Relaxed structures: Fm-3m LiH(100) on I-4 Cu2ZnSnS4(001)

8 cells of LiH(100) on 2 of Cu2ZnSnS4(001), with [010] along [110]; the film is strained by −4.4% and −4.4% in the plane and +1.8% along its normal. The learned potential PET-MAD placed the film on the substrate, for up to three pairs of terminations. DFT then relaxed up to 6 Å on each side of the interface, with the rest of the substrate held and the rest of the film rigid, and the same atoms of each slab alone.

The interface (20 Cu, 72 H, 72 Li, 40 S, 10 Sn and 10 Zn atoms), relaxed in r2SCAN+rVV10:
224
Lattice="5.3958 5.3958 0 -5.3958 5.3958 0 0 0 57.6" pbc="T T F"
Sn -2.011 4.812 6.687
Cu -0.123 2.827 7.606
S 1.45 4.235 7.805
S 3.944 6.588 7.806
S -4.053 4.078 7.906
S -1.204 6.821 7.888
Zn 2.673 2.724 8.977
Cu 0.039 0.102 9.077
Cu -0.026 5.345 9.139
Zn 2.616 7.963 9.061
S 4.023 4.155 10.422
S -1.45 4.073 10.492
S 1.371 6.588 10.512
S -3.949 6.685 10.477
Sn 0.007 2.693 11.819
Sn -0.009 8.102 11.802
Cu -2.689 5.389 11.861
Cu 2.738 5.356 11.855
S -3.968 4.091 13.253
S 1.427 4.091 13.253
S -1.427 6.701 13.253
S 3.968 6.701 13.253
Zn 0 0 14.553
Cu -2.698 2.698 14.553
Cu 2.698 2.698 14.553
Zn 0 5.396 14.553
S 1.305 1.427 15.852
S -1.305 3.968 15.852
S 1.305 6.823 15.852
S -1.305 9.364 15.852
Cu 0 2.698 17.245
Sn -2.698 5.396 17.245
Sn 2.698 5.396 17.245
Cu 0 8.094 17.245
S -1.27 1.393 18.637
S 1.27 4.003 18.637
S -1.27 6.789 18.637
S 1.27 9.399 18.637
Cu 0 0 19.937
Zn -2.698 2.698 19.937
Zn 2.698 2.698 19.937
Cu 0 5.396 19.937
S -1.393 4.125 21.237
S 4.003 4.125 21.237
S -4.003 6.666 21.237
S 1.393 6.666 21.237
Sn 0 2.698 22.629
Cu -2.698 5.396 22.629
Cu 2.698 5.396 22.629
Sn 0 8.094 22.629
S -3.968 4.091 24.022
S 1.427 4.091 24.022
S -1.427 6.701 24.022
S 3.968 6.701 24.022
Zn 0 0 25.322
Cu -2.698 2.698 25.322
Cu 2.698 2.698 25.322
Zn 0 5.396 25.322
S 1.305 1.427 26.621
S -1.305 3.968 26.621
S 1.305 6.823 26.621
S -1.305 9.364 26.621
Cu 0.02 2.721 28.003
Sn -2.708 5.378 28.009
Sn 2.724 5.428 28.028
Cu 0.057 8.149 28.02
S -1.117 6.654 29.33
S -1.271 1.468 29.396
S 1.353 3.957 29.384
S 1.246 9.474 29.457
Zn -2.484 7.938 30.602
Cu 0.029 0.141 30.804
Zn -2.68 2.743 30.771
Cu -0.005 5.263 30.853
S -1.24 9.426 31.948
S 1.337 1.604 32.008
S 1.191 6.936 32.029
S -1.382 3.998 32.172
Sn 1.877 4.624 32.566
Cu -2.704 5.592 32.95
Li -1.069 1.818 33.92
H 2.417 5.213 34.258
H -2.639 5.552 34.611
Li 1.317 6.94 34.624
Li -1.246 9.496 34.631
Li -1.264 4.168 34.744
H -0.079 0.202 34.76
Li 1.368 1.553 34.785
H -2.611 2.724 34.829
Li -4.033 4.144 34.828
H 0.056 5.521 34.95
Li -1.265 6.919 34.925
H 0.058 2.858 34.974
H 2.739 2.851 34.973
H 0.049 8.235 34.953
Li 1.298 4.089 35.211
Li -0.013 0.172 36.775
Li -2.614 2.775 36.774
H -3.99 4.199 36.811
H 1.398 1.47 36.873
Li -0.019 2.775 36.919
Li 2.769 2.829 36.916
H -1.315 4.188 36.89
H 4.074 4.21 36.89
Li 0.041 5.552 36.917
H -1.309 6.871 36.894
H 1.421 6.856 36.898
Li 0.066 8.245 36.87
H 1.411 4.197 36.979
Li -2.662 5.517 36.979
H -1.315 1.47 37.071
Li 2.776 5.561 37.081
Li -1.291 1.492 38.949
Li 1.386 1.478 38.928
H 2.753 2.829 38.935
Li -3.999 4.178 38.927
Li -1.305 4.168 38.927
Li 4.118 4.184 38.938
H -2.649 5.532 38.915
H 0.048 5.535 38.936
Li -1.292 6.885 38.94
Li 1.403 6.9 38.938
H 0.053 8.231 38.924
H 0.061 0.127 38.962
H -2.655 2.842 38.968
H 0.056 2.837 38.956
Li 1.391 4.173 38.959
H 2.743 5.523 38.968
Li 0.052 0.135 40.961
H -1.297 1.484 40.961
H 1.401 1.484 40.961
Li -2.646 2.833 40.961
Li 0.052 2.833 40.961
Li 2.75 2.833 40.961
H -3.995 4.182 40.961
H -1.297 4.182 40.961
H 1.401 4.182 40.961
H 4.099 4.182 40.961
Li -2.646 5.531 40.961
Li 0.052 5.531 40.961
Li 2.75 5.531 40.961
H -1.297 6.88 40.961
H 1.401 6.88 40.961
Li 0.052 8.229 40.961
H 0.052 0.135 42.992
Li -1.297 1.484 42.992
Li 1.401 1.484 42.992
H -2.646 2.833 42.992
H 0.052 2.833 42.992
H 2.75 2.833 42.992
Li -3.995 4.182 42.992
Li -1.297 4.182 42.992
Li 1.401 4.182 42.992
Li 4.099 4.182 42.992
H -2.646 5.531 42.992
H 0.052 5.531 42.992
H 2.75 5.531 42.992
Li -1.297 6.88 42.992
Li 1.401 6.88 42.992
H 0.052 8.229 42.992
Li 0.052 0.135 45.022
H -1.297 1.484 45.022
H 1.401 1.484 45.022
Li -2.646 2.833 45.022
Li 0.052 2.833 45.022
Li 2.75 2.833 45.022
H -3.995 4.182 45.022
H -1.297 4.182 45.022
H 1.401 4.182 45.022
H 4.099 4.182 45.022
Li -2.646 5.531 45.022
Li 0.052 5.531 45.022
Li 2.75 5.531 45.022
H -1.297 6.88 45.022
H 1.401 6.88 45.022
Li 0.052 8.229 45.022
H 0.052 0.135 47.053
Li -1.297 1.484 47.053
Li 1.401 1.484 47.053
H -2.646 2.833 47.053
H 0.052 2.833 47.053
H 2.75 2.833 47.053
Li -3.995 4.182 47.053
Li -1.297 4.182 47.053
Li 1.401 4.182 47.053
Li 4.099 4.182 47.053
H -2.646 5.531 47.053
H 0.052 5.531 47.053
H 2.75 5.531 47.053
Li -1.297 6.88 47.053
Li 1.401 6.88 47.053
H 0.052 8.229 47.053
Li 0.049 0.135 49.059
H -1.296 1.485 49.06
H 1.402 1.485 49.06
Li -2.648 2.833 49.059
Li 0.049 2.833 49.059
Li 2.747 2.833 49.059
H -3.994 4.183 49.06
H -1.296 4.183 49.06
H 1.402 4.183 49.06
H 4.1 4.183 49.06
Li -2.648 5.531 49.059
Li 0.05 5.531 49.059
Li 2.747 5.531 49.059
H -1.296 6.881 49.06
H 1.402 6.881 49.06
Li 0.049 8.229 49.059
Li -1.298 1.484 51.012
Li 1.4 1.484 51.012
Li -3.996 4.182 51.012
Li -1.298 4.182 51.012
Li 1.4 4.182 51.012
Li 4.098 4.182 51.012
Li -1.298 6.88 51.012
Li 1.4 6.88 51.012
H 0.052 0.137 51.072
H -2.646 2.834 51.072
H 0.052 2.835 51.072
H 2.75 2.834 51.072
H -2.646 5.532 51.072
H 0.052 5.532 51.072
H 2.75 5.532 51.072
H 0.052 8.23 51.072

The strained slab of Fm-3m LiH(100) alone (72 H and 72 Li atoms), relaxed in r2SCAN+rVV10:
144
Lattice="5.3958 5.3958 0 -5.3958 5.3958 0 0 0 30.24" pbc="T T F"
H 0.111 0.154 7.044
H -2.587 2.852 7.045
H 0.111 2.852 7.045
H 2.809 2.852 7.045
H -2.587 5.55 7.045
H 0.111 5.55 7.045
H 2.809 5.55 7.044
H 0.111 8.248 7.045
Li -1.237 1.503 7.087
Li 1.46 1.504 7.088
Li -3.936 4.201 7.088
Li -1.238 4.201 7.088
Li 1.46 4.201 7.088
Li 4.158 4.201 7.087
Li -1.238 6.899 7.088
Li 1.46 6.899 7.087
Li 0.11 0.154 9.053
H -1.238 1.503 9.058
H 1.46 1.503 9.059
Li -2.587 2.852 9.052
Li 0.11 2.852 9.057
Li 2.809 2.852 9.053
H -3.936 4.201 9.058
H -1.238 4.201 9.059
H 1.46 4.201 9.059
H 4.158 4.201 9.058
Li -2.588 5.55 9.054
Li 0.111 5.55 9.053
Li 2.808 5.551 9.053
H -1.238 6.899 9.058
H 1.46 6.899 9.058
Li 0.111 8.248 9.053
H 0.111 0.154 11.068
Li -1.239 1.503 11.066
Li 1.46 1.503 11.066
H -2.587 2.852 11.068
H 0.111 2.852 11.067
H 2.809 2.852 11.068
Li -3.936 4.201 11.066
Li -1.239 4.201 11.066
Li 1.459 4.202 11.066
Li 4.157 4.201 11.066
H -2.587 5.55 11.068
H 0.111 5.55 11.068
H 2.809 5.55 11.068
Li -1.238 6.899 11.066
Li 1.46 6.899 11.066
H 0.111 8.248 11.068
Li 0.111 0.154 13.072
H -1.238 1.503 13.072
H 1.46 1.503 13.072
Li -2.587 2.852 13.072
Li 0.111 2.852 13.072
Li 2.809 2.852 13.072
H -3.936 4.201 13.072
H -1.238 4.201 13.072
H 1.46 4.201 13.072
H 4.158 4.201 13.072
Li -2.587 5.55 13.072
Li 0.111 5.55 13.072
Li 2.809 5.55 13.072
H -1.238 6.899 13.072
H 1.46 6.899 13.072
Li 0.111 8.248 13.072
H 0.111 0.154 15.102
Li -1.238 1.503 15.102
Li 1.46 1.503 15.102
H -2.587 2.852 15.102
H 0.111 2.852 15.102
H 2.809 2.852 15.102
Li -3.936 4.201 15.102
Li -1.238 4.201 15.102
Li 1.46 4.201 15.102
Li 4.158 4.201 15.102
H -2.587 5.55 15.102
H 0.111 5.55 15.102
H 2.809 5.55 15.102
Li -1.238 6.899 15.102
Li 1.46 6.899 15.102
H 0.111 8.248 15.102
Li 0.111 0.154 17.133
H -1.238 1.503 17.133
H 1.46 1.503 17.133
Li -2.587 2.852 17.133
Li 0.111 2.852 17.133
Li 2.809 2.852 17.133
H -3.936 4.201 17.133
H -1.238 4.201 17.133
H 1.46 4.201 17.133
H 4.158 4.201 17.133
Li -2.587 5.55 17.133
Li 0.111 5.55 17.133
Li 2.809 5.55 17.133
H -1.238 6.899 17.133
H 1.46 6.899 17.133
Li 0.111 8.248 17.133
H 0.111 0.154 19.164
Li -1.238 1.503 19.164
Li 1.46 1.503 19.164
H -2.587 2.852 19.164
H 0.111 2.852 19.164
H 2.809 2.852 19.164
Li -3.936 4.201 19.164
Li -1.238 4.201 19.164
Li 1.46 4.201 19.164
Li 4.158 4.201 19.164
H -2.587 5.55 19.164
H 0.111 5.55 19.164
H 2.809 5.55 19.164
Li -1.238 6.899 19.164
Li 1.46 6.899 19.164
H 0.111 8.248 19.164
Li 0.109 0.154 21.17
H -1.236 1.504 21.171
H 1.462 1.504 21.171
Li -2.589 2.852 21.17
Li 0.109 2.852 21.17
Li 2.807 2.852 21.17
H -3.934 4.202 21.171
H -1.236 4.202 21.171
H 1.462 4.202 21.171
H 4.16 4.202 21.171
Li -2.589 5.55 21.17
Li 0.109 5.55 21.17
Li 2.807 5.55 21.17
H -1.236 6.899 21.171
H 1.462 6.899 21.171
Li 0.109 8.248 21.17
Li -1.238 1.503 23.123
Li 1.46 1.503 23.123
Li -3.936 4.201 23.123
Li -1.238 4.201 23.123
Li 1.459 4.2 23.123
Li 4.157 4.2 23.123
Li -1.238 6.898 23.123
Li 1.459 6.898 23.123
H 0.111 0.155 23.183
H -2.587 2.853 23.183
H 0.111 2.853 23.183
H 2.809 2.853 23.183
H -2.587 5.551 23.183
H 0.111 5.551 23.183
H 2.809 5.551 23.183
H 0.111 8.249 23.183

The interface (20 Cu, 72 H, 72 Li, 40 S, 10 Sn and 10 Zn atoms), relaxed in r2SCAN+rVV10:
224
Lattice="5.3958 5.3958 0 -5.3958 5.3958 0 0 0 57.6" pbc="T T F"
Cu 2.668 2.717 6.836
Zn 0.033 10.752 7.008
S -1.291 3.991 7.396
S 1.276 6.786 7.391
S 1.306 1.464 7.792
S -1.312 9.31 7.787
Cu -0.228 2.874 9.009
Sn -2.445 5.202 8.983
Sn 2.458 5.595 8.974
Cu 0.237 7.917 9.005
S -1.304 1.371 10.38
S 1.247 4.002 10.377
S -1.238 6.794 10.383
S 1.303 9.428 10.376
Zn -2.701 2.701 11.686
Zn 2.698 2.699 11.657
Cu 0.001 5.392 11.7
Cu 5.391 5.397 11.669
S -1.393 4.125 12.976
S 4.003 4.125 12.976
S -4.003 6.666 12.976
S 1.393 6.666 12.976
Sn 0 2.698 14.369
Cu -2.698 5.396 14.369
Cu 2.698 5.396 14.369
Sn 0 8.094 14.369
S -3.968 4.091 15.761
S 1.427 4.091 15.761
S -1.427 6.701 15.761
S 3.968 6.701 15.761
Zn 0 0 17.061
Cu -2.698 2.698 17.061
Cu 2.698 2.698 17.061
Zn 0 5.396 17.061
S 1.305 1.427 18.361
S -1.305 3.968 18.361
S 1.305 6.823 18.361
S -1.305 9.364 18.361
Cu 0 2.698 19.753
Sn -2.698 5.396 19.753
Sn 2.698 5.396 19.753
Cu 0 8.094 19.753
S -1.27 1.393 21.146
S 1.27 4.003 21.146
S -1.27 6.789 21.146
S 1.27 9.399 21.146
Cu 0 0 22.445
Zn -2.698 2.698 22.445
Zn 2.698 2.698 22.445
Cu 0 5.396 22.445
S -1.393 4.125 23.745
S 4.003 4.125 23.745
S -4.003 6.666 23.745
S 1.393 6.666 23.745
Sn 0 2.698 25.138
Cu -2.698 5.396 25.138
Cu 2.698 5.396 25.138
Sn 0 8.094 25.138
S -3.968 4.091 26.53
S 1.427 4.091 26.53
S -1.427 6.701 26.53
S 3.968 6.701 26.53
Zn 0.002 0.002 27.827
Cu -2.695 2.701 27.829
Cu 2.701 2.7 27.814
Zn 0.003 5.399 27.832
S 1.272 1.477 29.104
S -1.328 3.99 29.135
S 1.331 6.812 29.134
S -1.272 9.325 29.105
Cu -0.036 2.739 30.541
Sn 2.672 5.292 30.495
Sn -2.669 5.515 30.492
Cu 0.038 8.063 30.54
S -1.207 1.256 31.861
S 1.36 3.886 31.941
S -1.369 6.931 31.938
S 1.217 9.544 31.857
Zn -2.681 2.715 32.632
Cu 0.007 5.422 32.735
H -2.675 2.734 34.306
H 0.02 5.436 34.41
Li 1.447 4.03 34.487
Li -4.106 4.188 34.534
Li -1.41 6.84 34.49
Li -1.253 1.286 34.551
Li 1.373 1.399 34.665
H -0.02 2.742 34.702
Li 4.062 4.079 34.667
H -2.67 5.401 34.735
H 2.705 5.468 34.737
H 0.058 8.129 34.7
H 0.02 0.04 34.79
H 2.719 2.739 34.796
Li -1.292 4.124 34.786
Li 1.328 6.745 34.79
Li 0.021 0.041 36.681
H -1.355 1.416 36.698
H 1.366 1.391 36.719
Li 0.028 2.734 36.667
Li 2.718 2.74 36.669
H -4.002 4.063 36.702
H -1.331 4.084 36.678
H 1.345 4.11 36.717
H 4.069 4.089 36.719
Li -2.684 5.445 36.667
Li 2.723 5.429 36.669
H -1.306 6.765 36.715
H 1.37 6.791 36.679
Li 0.013 8.143 36.667
Li 0.019 5.438 36.818
Li -2.678 2.74 36.852
H 0.02 0.043 38.733
Li -1.317 1.38 38.729
Li 1.371 1.394 38.709
H -2.678 2.741 38.735
H 0.014 2.744 38.731
H 2.718 2.741 38.738
Li -4.039 4.103 38.728
Li 1.38 4.079 38.719
Li 4.066 4.088 38.709
H -2.674 5.433 38.734
H 0.02 5.439 38.734
H 2.714 5.445 38.733
Li -1.34 6.799 38.719
H 0.026 8.133 38.731
Li -1.326 4.093 38.763
Li 1.366 6.785 38.763
Li 0.02 0.044 40.754
H -1.329 1.393 40.754
H 1.369 1.393 40.754
Li -2.678 2.742 40.754
Li 0.02 2.742 40.754
Li 2.718 2.742 40.754
H -4.027 4.091 40.754
H -1.329 4.091 40.754
H 1.369 4.091 40.754
H 4.067 4.091 40.754
Li -2.678 5.44 40.754
Li 0.02 5.44 40.754
Li 2.718 5.44 40.754
H -1.329 6.789 40.754
H 1.369 6.789 40.754
Li 0.02 8.138 40.754
H 0.02 0.044 42.785
Li -1.329 1.393 42.785
Li 1.369 1.393 42.785
H -2.678 2.742 42.785
H 0.02 2.742 42.785
H 2.718 2.742 42.785
Li -4.027 4.091 42.785
Li -1.329 4.091 42.785
Li 1.369 4.091 42.785
Li 4.067 4.091 42.785
H -2.678 5.44 42.785
H 0.02 5.44 42.785
H 2.718 5.44 42.785
Li -1.329 6.789 42.785
Li 1.369 6.789 42.785
H 0.02 8.138 42.785
Li 0.02 0.044 44.815
H -1.329 1.393 44.815
H 1.369 1.393 44.815
Li -2.678 2.742 44.815
Li 0.02 2.742 44.815
Li 2.718 2.742 44.815
H -4.027 4.091 44.815
H -1.329 4.091 44.815
H 1.369 4.091 44.815
H 4.067 4.091 44.815
Li -2.678 5.44 44.815
Li 0.02 5.44 44.815
Li 2.718 5.44 44.815
H -1.329 6.789 44.815
H 1.369 6.789 44.815
Li 0.02 8.138 44.815
H 0.02 0.044 46.846
Li -1.329 1.393 46.846
Li 1.369 1.393 46.846
H -2.678 2.742 46.846
H 0.02 2.742 46.846
H 2.718 2.742 46.846
Li -4.027 4.091 46.846
Li -1.329 4.091 46.846
Li 1.369 4.091 46.846
Li 4.067 4.091 46.846
H -2.678 5.44 46.846
H 0.02 5.44 46.846
H 2.718 5.44 46.846
Li -1.329 6.789 46.846
Li 1.369 6.789 46.846
H 0.02 8.138 46.846
Li 0.018 0.044 48.852
H -1.327 1.394 48.853
H 1.371 1.394 48.853
Li -2.68 2.742 48.852
Li 0.018 2.742 48.852
Li 2.716 2.742 48.852
H -4.025 4.092 48.853
H -1.327 4.092 48.853
H 1.371 4.092 48.853
H 4.069 4.092 48.853
Li -2.68 5.44 48.852
Li 0.018 5.44 48.852
Li 2.716 5.44 48.852
H -1.327 6.79 48.853
H 1.371 6.79 48.853
Li 0.018 8.138 48.852
Li -1.329 1.393 50.805
Li 1.369 1.393 50.805
Li -4.027 4.09 50.805
Li -1.329 4.09 50.805
Li 1.369 4.09 50.805
Li 4.067 4.09 50.805
Li -1.329 6.788 50.805
Li 1.369 6.788 50.805
H 0.02 0.045 50.865
H -2.677 2.743 50.865
H 0.02 2.743 50.865
H 2.718 2.743 50.865
H -2.678 5.441 50.865
H 0.02 5.441 50.865
H 2.718 5.441 50.865
H 0.02 8.139 50.865
